Relaxed structures from a DFT study of a regular O atom near the interface of amorphous SiO2 on β-Ga2O3(-201)

They can include metastable forms and reference structures, such as a clean host or a free molecule. Learned potentials proposed many of the starting structures, and made any amorphous part.

A reaction's end (Ga60HO156Si33, charge +1), relaxed in r2SCAN:
250
Lattice="10.5862 0 0 0.3246 10.5813 0 0 0 27.0751" pbc="T T T"
Ga 4.117 6.871 0.343
Ga 8.015 0.6 0.408
Ga 10.284 2.893 0.678
Ga 1.785 4.764 0.698
O 9.81 1.104 0.837
O 3.545 5.173 0.791
O 5.852 7.188 0.901
O 8.075 9.389 0.89
O 1.468 3.009 1.079
O 8.991 6.545 1.056
O 2.07 0.291 1.206
O 10.8 8.898 1.251
O 6.95 1.65 1.416
O 3.04 8.021 1.399
Ga 6.399 8.851 1.371
O 4.13 2.375 1.478
O 6.317 4.475 1.455
O 5.143 10.117 1.531
O 9.083 3.872 1.578
O 0.856 5.99 1.677
Ga 4.584 4.091 2.214
Ga 0.168 0.08 2.306
Ga 7.459 3.242 2.326
Ga 6.608 6.103 2.33
Ga 9.052 8.455 2.284
Ga 5.331 1.216 2.364
Ga 2.494 2.115 2.427
Ga 1.496 7.541 2.468
Ga 3.552 9.603 2.469
Ga 9.715 5.465 2.553
O 7.231 7.995 2.985
O 0.808 1.542 3.299
O 1.722 9.321 3.342
O 9.54 10.052 3.257
O 2.995 3.701 3.381
O 5.093 5.68 3.369
O 10.077 7.291 3.416
O 3.497 0.748 3.467
O 5.796 2.874 3.463
O 7.973 5.312 3.453
O 6.394 0.081 3.629
O 8.561 2.266 3.646
O 0.165 4.372 3.72
O 4.581 8.522 3.681
O 2.353 6.527 3.795
Ga 8.052 0.602 4.189
Ga 10.246 2.686 4.221
Ga 1.867 4.818 4.261
Ga 4.078 6.86 4.29
Ga 6.232 9.034 4.293
Ga 3.425 0.936 5.327
Ga 5.605 3.083 5.28
Ga 7.783 5.231 5.306
Ga 9.947 7.325 5.3
Ga 1.553 9.424 5.253
O 3.238 9.831 5.843
O 5.115 1.402 5.87
O 7.3 3.55 5.859
O 9.481 5.646 5.881
O 1.046 7.764 5.852
O 0.058 0.048 6.003
O 6.583 6.427 6.009
O 8.727 8.52 5.977
O 7.901 0.719 6.055
O 2.263 2.15 6.072
O 10.105 2.816 6.079
O 4.442 4.263 6.073
O 1.69 4.915 6.11
O 3.861 7.029 6.119
O 6.027 9.169 6.101
Ga 9.397 10.044 7.046
Ga 6.105 0.364 7.141
Ga 0.708 1.565 7.096
Ga 8.31 2.463 7.084
Ga 2.905 3.669 7.131
Ga 10.517 4.548 7.12
Ga 5.061 5.792 7.115
Ga 2.093 6.666 7.1
Ga 7.208 7.926 7.116
Ga 4.244 8.801 7.137
O 9.509 1.22 8.088
O 3.286 5.411 8.126
O 0.545 6.083 8.131
O 5.459 7.547 8.101
O 2.691 8.202 8.114
O 7.63 9.679 8.084
O 4.864 10.358 8.122
O 6.787 1.881 8.175
O 1.114 3.313 8.161
O 8.961 3.951 8.171
O 10.423 8.951 8.239
O 1.717 0.486 8.315
O 6.113 4.717 8.312
O 8.263 6.813 8.282
O 3.934 2.608 8.372
Ga 9.949 7.282 8.836
Ga 7.786 5.151 8.917
Ga 1.52 9.395 8.866
Ga 3.388 0.945 8.986
Ga 5.606 3.067 8.977
Ga 9.351 1.345 9.934
Ga 0.96 3.426 10.043
Ga 3.133 5.528 9.984
Ga 5.274 7.674 9.968
Ga 7.432 9.826 9.958
O 7.001 8.094 10.402
O 9.159 10.25 10.405
O 4.83 5.967 10.47
O 0.42 1.77 10.582
O 2.64 3.878 10.615
O 9.823 7.312 10.686
O 4.185 8.927 10.677
O 1.319 9.429 10.696
O 5.976 0.375 10.814
O 3.151 1.148 10.794
O 5.616 3.242 10.829
O 7.665 5.204 10.786
O 2.028 6.776 10.756
O 10.361 4.579 10.927
O 8.318 2.293 11.263
Ga 7.982 7.043 11.611
Ga 10.224 9.176 11.611
Ga 0.499 6.183 11.69
Ga 2.696 8.373 11.741
Ga 5.743 4.925 11.81
Ga 1.491 0.701 11.91
Ga 6.423 1.845 11.979
Ga 3.549 2.803 12.018
Ga 8.776 4.141 11.987
Ga 4.666 10.456 11.957
O 8.652 8.653 12.468
O 6.374 6.482 12.629
O 10.385 0.169 12.651
O 2.942 10.004 12.694
O 4.763 1.59 12.793
O 4.203 4.422 12.844
O 0.699 7.862 12.826
Ga 9.126 1.411 12.924
O 1.932 2.308 12.932
O 8.973 5.952 12.949
O 1.422 5.159 13.014
O 3.656 7.286 12.993
O 6.972 3.696 13.164
O 5.701 9.38 13.18
O 7.481 0.751 13.345
O 9.685 3.106 13.351
Ga 7.48 9.518 13.542
Ga 3.097 5.69 13.588
Ga 0.845 3.54 13.736
Ga 5.385 7.643 13.712
Si 8.407 6.579 14.423
Si 0.554 7.886 14.459
O 7.378 7.855 14.535
Si 6.974 3.874 14.82
O 0.865 9.384 14.943
O 9.774 7.227 15.047
O 1.664 6.867 15.057
O 7.784 5.258 15.165
O 4.813 7.247 15.395
O 7.643 2.554 15.508
O 5.486 3.968 15.497
O 0.736 4.189 15.451
O 9.23 0.383 15.611
O 3.137 5.156 15.647
Si 1.499 5.5 15.942
Si 0.467 10.449 16.081
O 1.112 1.163 16.279
Si 8.073 1.264 16.368
O 3.213 2.792 16.438
Si 4.166 4.091 16.4
Si 4.824 8.043 16.752
O 3.879 9.389 16.834
O 6.819 0.357 16.871
O 6.347 8.489 17.162
Si 2.076 2.018 17.29
O 0.942 5.944 17.369
O 0.499 9.575 17.434
O 8.855 1.716 17.703
O 4.472 4.575 17.926
O 4.204 7.15 17.979
Si 6.72 9.813 17.994
O 2.954 1.059 18.228
O 8 4.14 18.166
O 1.243 2.959 18.328
Si 3.781 10.125 18.284
Si 10.728 6.279 18.733
O 9.105 6.42 18.664
Si 8.372 2.726 18.843
Si 4.835 5.919 18.791
O 6.434 6.158 18.822
O 5.335 10.167 18.828
Si 0.985 9.209 18.926
O 7.974 9.563 19.013
Si 7.856 5.474 19.078
O 2.575 9.435 19.16
O 0.71 7.667 19.29
O 7.013 2.178 19.56
Si 0.544 3.461 19.709
O 0.488 5.073 19.736
O 9.635 2.853 19.839
O 10.558 10.099 19.851
Si 8.998 9.813 20.249
O 4.259 5.904 20.311
O 7.876 4.988 20.628
O 8.132 0.474 21.112
Si 6.945 1.547 21.058
O 1.285 3.072 21.074
O 9.071 8.567 21.296
O 5.524 0.81 21.355
O 3.356 10.173 21.778
Si 4.364 5.583 21.905
O 3.479 2.262 21.976
Si 7.278 4.362 21.997
Si 4.118 0.818 22.13
O 7.299 2.742 22.081
O 5.712 4.733 22.149
Si 2.307 3.325 22.281
O 3.017 4.77 22.317
O 0.855 8.754 22.562
Si 2.091 9.784 22.741
Si 9.76 8.658 22.759
O 4.466 6.864 22.911
O 1.163 0.587 23.233
O 8.225 4.934 23.167
O 9.27 10.024 23.494
O 9.258 7.363 23.583
O 4.385 0.653 23.728
O 1.535 3.062 23.711
Si 8.234 6.213 24.149
O 2.979 9.208 24.089
O 6.692 6.633 24.311
Si 5.204 7.22 24.338
Si 0.945 1.709 24.372
O 5.545 8.837 24.38
Si 4.477 9.964 24.644
O 9.96 1.608 24.739
Si 9.017 0.256 24.893
H 2.419 8.985 24.929
O 8.716 5.784 25.609
O 4.235 6.932 25.584
O 7.702 0.709 25.675
O 1.738 1.325 25.748
O 10.013 9.718 25.876
O 4.123 10.367 26.151
O 0.23 7.216 26.279
O 1.86 9.289 26.264
Si 2.296 0.129 26.69
O 10.725 4.626 26.71
Si 0.374 8.751 26.699
Si 9.793 6.019 26.771

A reaction's end (Ga60HO156Si33, charge +1), relaxed in r2SCAN:
250
Lattice="10.5862 0 0 0.3246 10.5813 0 0 0 27.0751" pbc="T T T"
Ga 7.962 0.61 0.359
Ga 4.08 6.838 0.545
Ga 10.228 2.906 0.653
Ga 1.696 4.792 0.694
O 3.478 5.14 0.717
O 9.743 1.129 0.835
O 5.822 7.21 0.863
O 8.024 9.413 0.89
O 1.395 3.056 1.111
O 8.93 6.568 1.069
O 2.039 0.371 1.214
Ga 6.352 8.883 1.342
O 10.745 8.917 1.27
O 6.905 1.665 1.392
O 2.978 8.029 1.403
O 4.095 2.404 1.474
O 6.275 4.499 1.453
O 5.081 10.133 1.487
O 9.038 3.89 1.572
O 0.801 6.016 1.685
Ga 0.115 0.108 2.289
Ga 5.289 1.223 2.334
Ga 7.424 3.245 2.309
Ga 4.561 4.078 2.264
Ga 6.598 6.124 2.33
Ga 9.009 8.48 2.272
Ga 2.445 2.122 2.405
Ga 3.489 9.656 2.445
Ga 1.397 7.58 2.49
Ga 9.67 5.474 2.555
O 7.175 8.006 2.963
O 0.766 1.551 3.307
O 5.013 5.746 3.291
O 1.688 9.346 3.34
O 9.497 10.068 3.262
O 2.955 3.715 3.377
O 10.037 7.313 3.419
O 3.473 0.774 3.461
O 5.763 2.902 3.463
O 7.935 5.329 3.463
O 6.35 0.096 3.604
O 8.516 2.281 3.642
O 10.707 4.386 3.723
O 4.528 8.553 3.651
O 2.302 6.544 3.78
Ga 8.009 0.614 4.184
Ga 10.205 2.696 4.219
Ga 1.826 4.832 4.257
Ga 4.019 6.9 4.28
Ga 6.178 9.054 4.276
Ga 3.402 0.951 5.32
Ga 5.59 3.087 5.291
Ga 7.766 5.238 5.318
Ga 9.924 7.34 5.306
Ga 1.528 9.444 5.253
O 1.026 7.779 5.846
O 3.217 9.844 5.835
O 5.096 1.405 5.863
O 7.284 3.556 5.86
O 9.463 5.658 5.882
O 0.033 0.062 6.008
O 6.558 6.434 6.003
O 8.703 8.531 5.98
O 7.873 0.727 6.051
O 2.243 2.162 6.071
O 10.08 2.825 6.08
O 4.423 4.274 6.063
O 1.668 4.926 6.107
O 3.837 7.041 6.109
O 6.002 9.175 6.087
Ga 9.374 10.054 7.047
Ga 6.086 0.373 7.142
Ga 0.688 1.576 7.097
Ga 8.291 2.471 7.091
Ga 2.885 3.68 7.127
Ga 10.497 4.556 7.124
Ga 5.04 5.801 7.111
Ga 2.071 6.678 7.099
Ga 7.186 7.934 7.11
Ga 4.222 8.814 7.134
O 9.488 1.228 8.091
O 3.269 5.422 8.12
O 0.526 6.094 8.128
O 5.438 7.556 8.095
O 2.671 8.213 8.108
O 7.607 9.686 8.083
O 4.844 10.368 8.116
O 6.765 1.89 8.171
O 1.096 3.321 8.161
O 8.941 3.963 8.169
O 10.406 8.957 8.235
O 1.7 0.493 8.312
O 6.096 4.725 8.307
O 8.244 6.82 8.276
O 3.919 2.617 8.366
Ga 9.928 7.291 8.838
Ga 7.767 5.16 8.92
Ga 1.501 9.403 8.867
Ga 3.37 0.955 8.984
Ga 5.589 3.076 8.98
Ga 9.344 1.343 9.942
Ga 0.952 3.426 10.047
Ga 3.124 5.529 9.983
Ga 5.267 7.674 9.967
Ga 7.426 9.823 9.962
O 6.995 8.089 10.398
O 9.155 10.244 10.4
O 4.823 5.966 10.464
O 0.417 1.767 10.579
O 2.636 3.877 10.61
O 9.815 7.312 10.687
O 4.18 8.926 10.677
O 1.312 9.428 10.697
O 5.973 0.374 10.819
O 3.147 1.15 10.793
O 5.611 3.243 10.832
O 7.657 5.203 10.787
O 2.019 6.776 10.754
O 10.352 4.578 10.928
O 8.314 2.289 11.269
Ga 7.976 7.043 11.615
Ga 10.219 9.174 11.615
Ga 0.492 6.181 11.694
Ga 2.692 8.37 11.744
Ga 5.734 4.928 11.81
Ga 1.488 0.701 11.912
Ga 6.424 1.843 11.985
Ga 3.546 2.804 12.02
Ga 8.769 4.137 11.993
Ga 4.665 10.454 11.96
O 8.644 8.655 12.466
O 6.368 6.479 12.628
O 10.382 0.166 12.652
O 2.939 10.003 12.693
O 4.761 1.589 12.794
O 4.199 4.423 12.846
O 0.701 7.854 12.83
Ga 9.126 1.408 12.944
O 1.93 2.306 12.93
O 8.973 5.952 12.947
O 1.422 5.154 13.011
O 3.652 7.284 12.997
O 6.99 3.685 13.169
O 5.7 9.375 13.185
O 7.479 0.748 13.354
O 9.69 3.104 13.354
Ga 3.093 5.69 13.601
Ga 7.477 9.515 13.552
Ga 0.847 3.538 13.743
Ga 5.383 7.637 13.718
Si 8.417 6.575 14.427
O 7.383 7.847 14.533
Si 0.566 7.872 14.465
Si 7.005 3.862 14.827
O 0.887 9.368 14.945
O 1.67 6.843 15.064
O 9.782 7.224 15.051
O 7.806 5.251 15.168
O 4.82 7.223 15.399
O 7.681 2.552 15.529
O 5.513 3.962 15.487
O 0.751 4.177 15.46
O 9.261 0.372 15.613
O 3.154 5.144 15.661
Si 1.516 5.482 15.964
Si 0.494 10.425 16.092
O 1.15 1.133 16.281
Si 8.12 1.261 16.39
O 3.254 2.762 16.39
Si 4.193 4.07 16.389
Si 4.85 8.016 16.761
O 6.861 0.36 16.891
O 3.893 9.35 16.851
O 6.376 8.478 17.132
Si 2.132 1.994 17.267
O 0.972 5.922 17.396
O 0.525 9.542 17.439
O 8.943 1.698 17.708
O 4.505 4.535 17.921
O 4.271 7.113 18.002
Si 6.748 9.791 17.984
O 3.025 1.052 18.204
O 8.186 4.138 18.2
O 1.322 2.962 18.295
Si 3.811 10.108 18.293
Si 4.901 5.866 18.79
O 6.503 6.085 18.803
Si 0.216 6.257 18.788
O 9.18 6.427 18.752
O 5.368 10.129 18.825
Si 8.518 2.711 18.869
Si 1.006 9.201 18.945
O 7.995 9.514 18.993
Si 7.941 5.452 19.113
O 2.592 9.45 19.165
O 0.789 7.65 19.321
O 7.13 2.211 19.555
Si 0.689 3.423 19.72
O 0.589 5.038 19.776
O 10.545 10.086 19.836
O 9.783 2.798 19.877
Si 8.993 9.776 20.244
O 4.341 5.831 20.322
O 7.916 4.972 20.666
Si 6.956 1.559 21.032
O 1.556 2.989 21.006
O 8.069 0.41 21.112
O 5.458 0.979 21.23
O 9.087 8.526 21.28
O 3.31 10.322 21.712
Si 4.415 5.537 21.917
Si 7.336 4.329 22.033
O 7.357 2.714 22.09
Si 4.182 0.776 22.195
O 5.77 4.714 22.225
Si 2.353 3.288 22.375
O 3.072 4.743 22.369
O 3.552 2.225 22.481
O 0.892 8.824 22.456
Si 9.85 8.643 22.71
Si 2.149 9.812 22.78
O 4.509 6.84 22.922
O 8.289 4.884 23.21
O 1.172 0.598 23.309
O 9.475 7.285 23.515
O 9.25 9.943 23.49
O 4.75 0.217 23.61
O 1.367 3.126 23.686
O 6.863 6.844 24.037
O 3.022 9.175 23.985
Si 8.362 6.244 24.074
Si 5.32 7.113 24.305
Si 0.832 1.746 24.369
O 9.833 1.603 24.663
Si 4.345 9.835 24.668
Si 8.949 0.223 24.86
O 5.279 8.568 24.993
O 7.624 0.682 25.636
H 4.507 5.317 25.569
O 8.653 5.893 25.609
O 4.57 6.281 25.57
O 1.532 1.475 25.825
O 9.927 9.731 25.906
O 3.68 0.039 26.038
O 10.797 7.252 26.316
O 1.802 9.393 26.332
Si 2.194 0.233 26.653
O 10.652 4.663 26.7
Si 0.361 8.805 26.696
Si 9.744 6.077 26.774
